Relaxed structures: Pnma Ni3B(010) on P63/mmc V2AlC(0001)

2 cells of Ni3B(010) on 6 of V2AlC(0001), with [100] along [1-100]; the film is strained by −0.2% and −2.9% in the plane and +1.9% along its normal. The learned potential PET-MAD placed the film on the substrate, for up to three pairs of terminations. DFT then relaxed up to 6 Å on each side of the interface, with the rest of the substrate held and the rest of the film rigid, and the same atoms of each slab alone.

The interface (12 Al, 16 B, 12 C, 48 Ni and 24 V atoms), relaxed in r2SCAN+rVV10:
112
Lattice="0 4.9878 0 -8.6392 0 0 0 0 38.4" pbc="T T F"
Al -8.638 1.667 6.857
Al -5.758 1.667 6.857
Al -2.878 1.667 6.857
Al -7.198 4.161 6.857
Al -4.318 4.161 6.857
Al -1.438 4.161 6.857
V -7.199 0.833 9.061
V -4.319 0.833 9.061
V -1.439 0.833 9.061
V -5.759 3.327 9.061
V -2.879 3.327 9.061
V 0.001 3.327 9.061
C -5.759 0.004 10.185
C -2.88 0.004 10.185
C 0 0.004 10.185
C -7.199 2.497 10.185
C -4.319 2.497 10.185
C -1.44 2.497 10.185
V -5.759 1.665 11.317
V -2.879 1.665 11.317
V 0 1.665 11.317
V -7.199 4.159 11.317
V -4.319 4.159 11.317
V -1.44 4.159 11.317
Al -7.199 0.831 13.465
Al -4.32 0.831 13.465
Al -1.44 0.831 13.465
Al -5.76 3.325 13.465
Al -2.88 3.325 13.465
Al 0 3.325 13.465
V -5.758 1.649 15.64
V -8.628 1.663 15.615
V -2.891 1.657 15.617
V -7.198 4.143 15.64
V -4.326 4.157 15.615
V -1.426 4.15 15.616
C -2.879 0.006 16.715
C -1.436 2.5 16.713
C -5.757 0.001 16.766
C -7.198 2.493 16.768
C -4.311 2.458 16.752
C -0.004 4.951 16.75
V -1.429 0.834 17.812
V -2.883 3.328 17.814
V -7.246 0.818 17.861
V -5.708 3.314 17.858
V -0.027 3.274 17.95
V -4.291 0.782 17.952
Ni -2.457 2.047 19.676
Ni -6.737 2.243 19.677
Ni -1.817 4.537 19.675
Ni -6.169 4.743 19.678
Ni -0.25 1.404 20.174
Ni -4.021 3.9 20.181
Ni -4.648 1.472 20.309
Ni -8.26 3.966 20.299
B -5.068 0.002 21.586
Ni -2.69 0.639 21.65
B -7.845 2.496 21.579
B -3.468 2.493 21.583
Ni -1.574 3.133 21.649
B -0.796 4.987 21.579
Ni -6.953 0.725 21.688
Ni -5.958 3.219 21.688
Ni -0.364 1.447 22.845
Ni -3.904 3.942 22.846
Ni -4.684 1.474 22.86
Ni -8.222 3.966 22.858
Ni -6.853 2.148 23.707
Ni -2.525 2.141 23.691
Ni -6.054 4.643 23.707
Ni -1.742 4.635 23.691
Ni -8.107 0.431 24.943
Ni -3.788 0.431 24.943
B -5.64 1.135 24.943
B -1.321 1.135 24.943
Ni -4.799 2.924 24.942
Ni -0.479 2.924 24.942
B -7.267 3.628 24.942
B -2.947 3.628 24.942
Ni -6.852 2.144 26.196
Ni -2.532 2.144 26.196
Ni -6.055 4.638 26.195
Ni -1.736 4.638 26.195
Ni -4.693 1.468 27.021
Ni -0.373 1.468 27.021
Ni -8.214 3.962 27.021
Ni -3.895 3.962 27.021
Ni -6.951 0.695 28.278
Ni -2.631 0.695 28.278
B -7.799 2.475 28.254
B -3.48 2.475 28.254
Ni -5.958 3.188 28.279
Ni -1.638 3.188 28.279
B -5.11 4.968 28.252
B -0.79 4.968 28.252
Ni -4.707 1.456 29.495
Ni -0.387 1.456 29.495
Ni -8.203 3.952 29.496
Ni -3.883 3.952 29.496
Ni -6.87 2.108 30.414
Ni -2.551 2.108 30.414
Ni -6.039 4.602 30.414
Ni -1.719 4.602 30.414
B -5.544 1.135 31.418
B -1.225 1.135 31.418
B -7.362 3.629 31.42
B -3.043 3.629 31.42
Ni -8.083 0.417 31.574
Ni -3.763 0.417 31.574
Ni -4.824 2.911 31.571
Ni -0.504 2.911 31.571

The strained slab of Pnma Ni3B(010) alone (16 B and 48 Ni atoms), relaxed in r2SCAN+rVV10:
64
Lattice="0 4.9878 0 -8.6392 0 0 0 0 25.6" pbc="T T F"
Ni -6.786 2.115 6.851
Ni -2.467 2.114 6.853
Ni -6.11 4.607 6.852
Ni -1.791 4.607 6.852
Ni -0.316 1.407 7.449
Ni -8.261 3.902 7.448
Ni -3.942 3.902 7.449
Ni -4.636 1.407 7.45
B -7.808 2.444 8.72
B -3.487 2.443 8.72
B -5.087 4.937 8.723
B -0.768 4.937 8.722
Ni -6.973 0.637 8.791
Ni -2.655 0.636 8.792
Ni -5.921 3.13 8.793
Ni -1.6 3.13 8.793
Ni -4.677 1.412 10.014
Ni -0.357 1.412 10.013
Ni -8.215 3.905 10.013
Ni -3.896 3.905 10.013
Ni -6.837 2.1 10.84
Ni -2.517 2.1 10.84
Ni -6.055 4.595 10.84
Ni -1.736 4.595 10.84
Ni -8.1 0.383 12.089
Ni -3.78 0.383 12.089
B -5.633 1.087 12.09
B -1.313 1.087 12.09
Ni -4.791 2.876 12.088
Ni -0.472 2.876 12.088
B -7.259 3.579 12.088
B -2.939 3.579 12.088
Ni -6.844 2.096 13.342
Ni -2.525 2.096 13.342
Ni -6.048 4.589 13.342
Ni -1.728 4.589 13.342
Ni -4.685 1.419 14.167
Ni -0.366 1.419 14.167
Ni -8.207 3.914 14.167
Ni -3.887 3.914 14.167
Ni -6.943 0.646 15.425
Ni -2.623 0.646 15.425
B -7.792 2.427 15.4
B -3.472 2.427 15.4
Ni -5.95 3.14 15.425
Ni -1.63 3.14 15.425
B -5.103 4.92 15.398
B -0.783 4.92 15.398
Ni -4.699 1.408 16.641
Ni -0.38 1.408 16.641
Ni -8.195 3.904 16.642
Ni -3.875 3.904 16.642
Ni -6.863 2.059 17.56
Ni -2.543 2.059 17.56
Ni -6.031 4.553 17.56
Ni -1.712 4.553 17.56
B -5.537 1.087 18.564
B -1.217 1.087 18.564
B -7.355 3.581 18.566
B -3.035 3.581 18.566
Ni -8.075 0.368 18.72
Ni -3.756 0.368 18.72
Ni -4.816 2.862 18.717
Ni -0.497 2.862 18.717

The interface (12 Al, 16 B, 12 C, 48 Ni and 24 V atoms), relaxed in r2SCAN+rVV10:
112
Lattice="0 4.9878 0 -8.6392 0 0 0 0 38.4" pbc="T T F"
Al -8.638 1.667 6.863
Al -5.758 1.667 6.863
Al -2.878 1.667 6.863
Al -7.198 4.161 6.863
Al -4.318 4.161 6.863
Al -1.438 4.161 6.863
V -7.199 0.833 9.068
V -4.319 0.833 9.068
V -1.439 0.833 9.068
V -5.759 3.327 9.068
V -2.879 3.327 9.068
V 0.001 3.327 9.068
C -5.759 0.004 10.191
C -2.88 0.004 10.191
C 0 0.004 10.191
C -7.199 2.497 10.191
C -4.319 2.497 10.191
C -1.44 2.497 10.191
V -5.759 1.665 11.323
V -2.879 1.665 11.323
V 0 1.665 11.323
V -7.199 4.159 11.323
V -4.319 4.159 11.323
V -1.44 4.159 11.323
Al -7.199 0.831 13.472
Al -4.32 0.831 13.472
Al -1.44 0.831 13.472
Al -5.76 3.325 13.472
Al -2.88 3.325 13.472
Al 0 3.325 13.472
V -8.588 1.67 15.624
V -2.917 1.673 15.576
V -4.371 4.164 15.624
V -1.403 4.167 15.576
V -5.773 1.644 15.691
V -7.186 4.138 15.691
C -2.889 0.017 16.641
C -1.431 2.511 16.641
C -7.197 2.48 16.844
C -4.318 2.475 16.761
C -5.763 4.974 16.844
C -0.002 4.969 16.761
V -1.464 0.878 17.721
V -2.856 3.372 17.722
V -4.262 0.771 17.95
V -0.058 3.266 17.95
V -7.27 0.77 17.977
V -5.689 3.264 17.977
B -0.576 1.661 19.592
B -3.752 4.153 19.592
B -5.258 1.678 19.673
Ni -2.546 2.307 19.746
B -7.702 4.173 19.673
Ni -1.784 4.802 19.745
Ni -7.087 2.338 19.875
Ni -5.874 4.832 19.875
Ni -8.274 0.573 20.924
Ni -3.89 0.665 20.89
Ni -4.691 3.066 20.927
Ni -0.436 3.161 20.886
Ni -6.09 1.307 21.836
Ni -1.747 1.296 21.815
Ni -6.875 3.802 21.836
Ni -2.578 3.788 21.815
Ni -8.155 2.089 23.008
Ni -3.817 2.069 23.032
Ni -4.809 4.582 23.01
Ni -0.508 4.563 23.031
B -7.308 0.301 23.077
B -2.957 0.287 23.052
B -5.657 2.795 23.076
B -1.368 2.781 23.053
Ni -6.09 1.305 24.308
Ni -1.764 1.297 24.307
Ni -6.874 3.799 24.308
Ni -2.561 3.792 24.307
Ni -8.243 0.628 25.118
Ni -3.924 0.628 25.118
Ni -4.721 3.122 25.118
Ni -0.402 3.122 25.118
B -5.138 1.637 26.37
B -0.818 1.637 26.37
Ni -6.989 2.341 26.371
Ni -2.669 2.341 26.371
B -7.827 4.131 26.371
B -3.507 4.131 26.371
Ni -5.975 4.834 26.372
Ni -1.655 4.834 26.372
Ni -8.243 0.629 27.615
Ni -3.923 0.629 27.615
Ni -4.723 3.123 27.614
Ni -0.403 3.123 27.614
Ni -6.082 1.3 28.433
Ni -1.763 1.3 28.433
Ni -6.883 3.794 28.433
Ni -2.564 3.794 28.433
B -7.283 0.275 29.712
B -2.964 0.275 29.712
Ni -8.116 2.08 29.652
Ni -3.796 2.08 29.652
B -5.686 2.768 29.715
B -1.366 2.768 29.715
Ni -4.85 4.573 29.652
Ni -0.53 4.573 29.652
Ni -6.143 1.312 30.995
Ni -1.823 1.312 30.995
Ni -6.828 3.807 30.996
Ni -2.508 3.807 30.996
Ni -8.311 0.604 31.58
Ni -3.991 0.604 31.58
Ni -4.661 3.094 31.58
Ni -0.341 3.094 31.58

The strained slab of Pnma Ni3B(010) alone (16 B and 48 Ni atoms), relaxed in r2SCAN+rVV10:
64
Lattice="0 4.9878 0 -8.6392 0 0 0 0 25.6" pbc="T T F"
Ni -7.021 2.323 6.878
Ni -2.705 2.323 6.878
Ni -5.939 4.817 6.878
Ni -1.622 4.816 6.878
B -5.23 1.624 7
B -0.914 1.624 7
B -7.729 4.117 7
B -3.413 4.118 7
Ni -8.228 0.648 8.021
Ni -3.908 0.647 8.024
Ni -4.735 3.141 8.024
Ni -0.415 3.141 8.021
Ni -6.069 1.304 8.944
Ni -1.749 1.305 8.944
Ni -6.894 3.799 8.945
Ni -2.574 3.798 8.945
B -7.292 0.285 10.203
B -2.972 0.285 10.202
Ni -8.136 2.076 10.156
Ni -3.817 2.076 10.157
B -5.671 2.779 10.202
B -1.351 2.779 10.202
Ni -4.826 4.57 10.157
Ni -0.506 4.57 10.156
Ni -6.085 1.29 11.441
Ni -1.766 1.29 11.441
Ni -6.877 3.784 11.441
Ni -2.557 3.784 11.441
Ni -8.242 0.615 12.25
Ni -3.922 0.615 12.25
Ni -4.72 3.108 12.25
Ni -0.401 3.108 12.25
B -5.136 1.624 13.502
B -0.817 1.624 13.502
Ni -6.988 2.328 13.503
Ni -2.668 2.328 13.503
B -7.826 4.118 13.503
B -3.506 4.118 13.503
Ni -5.974 4.821 13.503
Ni -1.654 4.821 13.503
Ni -8.241 0.616 14.747
Ni -3.922 0.616 14.747
Ni -4.721 3.11 14.746
Ni -0.402 3.11 14.746
Ni -6.081 1.287 15.565
Ni -1.761 1.287 15.565
Ni -6.882 3.781 15.565
Ni -2.562 3.781 15.565
B -7.282 0.261 16.844
B -2.962 0.261 16.844
Ni -8.114 2.067 16.784
Ni -3.795 2.067 16.784
B -5.684 2.755 16.846
B -1.365 2.755 16.846
Ni -4.848 4.56 16.783
Ni -0.529 4.56 16.783
Ni -6.142 1.299 18.127
Ni -1.822 1.299 18.127
Ni -6.827 3.794 18.127
Ni -2.507 3.794 18.127
Ni -8.309 0.59 18.711
Ni -3.99 0.59 18.711
Ni -4.66 3.081 18.712
Ni -0.34 3.081 18.712

The interface (12 Al, 16 B, 12 C, 48 Ni and 24 V atoms), relaxed in r2SCAN+rVV10:
112
Lattice="0 4.9878 0 -8.6392 0 0 0 0 38.4" pbc="T T F"
Al -8.638 1.667 6.69
Al -5.758 1.667 6.69
Al -2.878 1.667 6.69
Al -7.198 4.161 6.69
Al -4.318 4.161 6.69
Al -1.438 4.161 6.69
V -7.199 0.833 8.895
V -4.319 0.833 8.895
V -1.439 0.833 8.895
V -5.759 3.327 8.895
V -2.879 3.327 8.895
V 0.001 3.327 8.895
C -5.759 0.004 10.018
C -2.88 0.004 10.018
C 0 0.004 10.018
C -7.199 2.497 10.018
C -4.319 2.497 10.018
C -1.44 2.497 10.018
V -5.759 1.665 11.15
V -2.879 1.665 11.15
V 0 1.665 11.15
V -7.199 4.159 11.15
V -4.319 4.159 11.15
V -1.44 4.159 11.15
Al -7.199 0.831 13.299
Al -4.32 0.831 13.299
Al -1.44 0.831 13.299
Al -5.76 3.325 13.299
Al -2.88 3.325 13.299
Al 0 3.325 13.299
V -2.872 1.659 15.448
V -1.448 4.147 15.449
V -8.634 1.659 15.459
V -5.771 1.677 15.466
V -7.181 4.174 15.462
V -4.314 4.154 15.461
C -8.633 0.021 16.555
C -5.76 0.025 16.601
C -7.192 2.512 16.602
C -4.317 2.515 16.561
C -1.453 2.454 16.585
C -2.863 4.941 16.587
V -4.277 0.834 17.621
V -0.021 3.331 17.609
V -1.44 0.766 17.733
V -7.208 0.861 17.743
V -5.74 3.357 17.714
V -2.881 3.245 17.775
Ni -4.897 2.042 19.528
Ni -0.359 2.018 19.484
Ni -4.147 4.465 19.493
Ni -8.269 4.578 19.53
Ni -2.671 1.305 20.143
Ni -1.813 3.793 20.293
Ni -6.158 3.817 20.548
Ni -7.019 1.339 20.584
B -0.975 0.537 20.714
B -3.541 2.991 20.711
B -5.266 0.56 20.793
B -7.918 3.083 20.801
Ni -4.801 2.081 21.934
Ni -0.503 2.057 21.904
Ni -4.034 4.533 21.895
Ni -8.374 4.591 21.944
Ni -1.918 0.258 22.622
Ni -2.624 2.748 22.626
Ni -6.195 0.263 22.716
Ni -6.972 2.766 22.717
B -1.487 1.708 23.925
B -3.046 4.203 23.925
Ni -8.252 1.041 23.979
Ni -3.893 1.023 23.959
B -5.755 1.738 23.968
Ni -4.918 3.529 23.977
Ni -0.644 3.52 23.962
B -7.421 4.234 23.972
Ni -6.188 0.245 25.203
Ni -1.868 0.245 25.203
Ni -6.985 2.74 25.203
Ni -2.665 2.74 25.203
Ni -4.826 2.063 26.028
Ni -0.506 2.063 26.028
Ni -8.347 4.558 26.028
Ni -4.027 4.558 26.028
B -5.236 0.581 27.277
B -0.917 0.581 27.277
Ni -7.091 1.289 27.261
Ni -2.772 1.289 27.261
B -7.936 3.075 27.275
B -3.616 3.075 27.275
Ni -6.08 3.783 27.261
Ni -1.76 3.783 27.261
Ni -4.826 2.068 28.526
Ni -0.507 2.068 28.526
Ni -8.344 4.562 28.527
Ni -4.024 4.562 28.527
Ni -6.18 0.241 29.304
Ni -1.861 0.241 29.304
Ni -6.991 2.734 29.304
Ni -2.672 2.734 29.304
B -7.387 4.236 30.544
B -3.068 4.236 30.544
Ni -8.278 1.024 30.631
Ni -3.959 1.024 30.631
B -5.788 1.741 30.551
B -1.469 1.741 30.551
Ni -4.898 3.514 30.63
Ni -0.578 3.514 30.63
Ni -6.211 0.254 31.736
Ni -1.892 0.254 31.736
Ni -6.97 2.752 31.736
Ni -2.651 2.752 31.736

The strained slab of Pnma Ni3B(010) alone (16 B and 48 Ni atoms), relaxed in r2SCAN+rVV10:
64
Lattice="0 4.9878 0 -8.6392 0 0 0 0 25.6" pbc="T T F"
Ni -4.807 2.044 6.645
Ni -0.487 2.044 6.645
Ni -8.351 4.538 6.645
Ni -4.032 4.539 6.645
B -5.221 0.563 7.83
B -0.901 0.563 7.83
Ni -7.053 1.28 7.774
Ni -2.734 1.28 7.774
B -7.936 3.057 7.829
B -3.617 3.057 7.829
Ni -6.104 3.774 7.774
Ni -1.784 3.774 7.774
Ni -4.811 2.062 9.09
Ni -0.492 2.062 9.089
Ni -8.345 4.556 9.089
Ni -4.025 4.556 9.089
Ni -6.186 0.246 9.877
Ni -1.866 0.246 9.877
Ni -6.97 2.74 9.878
Ni -2.65 2.74 9.877
Ni -8.23 1.024 11.143
Ni -3.91 1.024 11.143
B -5.771 1.726 11.136
B -1.452 1.726 11.136
Ni -4.924 3.518 11.143
Ni -0.604 3.518 11.143
B -7.383 4.22 11.137
B -3.063 4.22 11.137
Ni -6.178 0.243 12.388
Ni -1.858 0.243 12.388
Ni -6.974 2.737 12.388
Ni -2.655 2.737 12.388
Ni -4.815 2.061 13.213
Ni -0.495 2.061 13.213
Ni -8.337 4.555 13.213
Ni -4.017 4.555 13.213
Ni -7.081 1.286 14.446
Ni -2.761 1.286 14.446
Ni -6.069 3.78 14.447
Ni -1.75 3.78 14.447
B -5.226 0.579 14.462
B -0.906 0.579 14.462
B -7.925 3.073 14.46
B -3.606 3.073 14.46
Ni -4.816 2.065 15.711
Ni -0.496 2.065 15.711
Ni -8.334 4.559 15.712
Ni -4.014 4.559 15.712
Ni -6.17 0.238 16.489
Ni -1.85 0.238 16.489
Ni -6.981 2.731 16.489
Ni -2.661 2.731 16.489
B -5.778 1.738 17.736
B -1.458 1.738 17.736
B -7.377 4.234 17.73
B -3.057 4.234 17.73
Ni -8.268 1.021 17.816
Ni -3.948 1.021 17.816
Ni -4.887 3.512 17.816
Ni -0.568 3.512 17.816
Ni -6.201 0.251 18.921
Ni -1.881 0.251 18.921
Ni -6.96 2.749 18.921
Ni -2.64 2.749 18.921
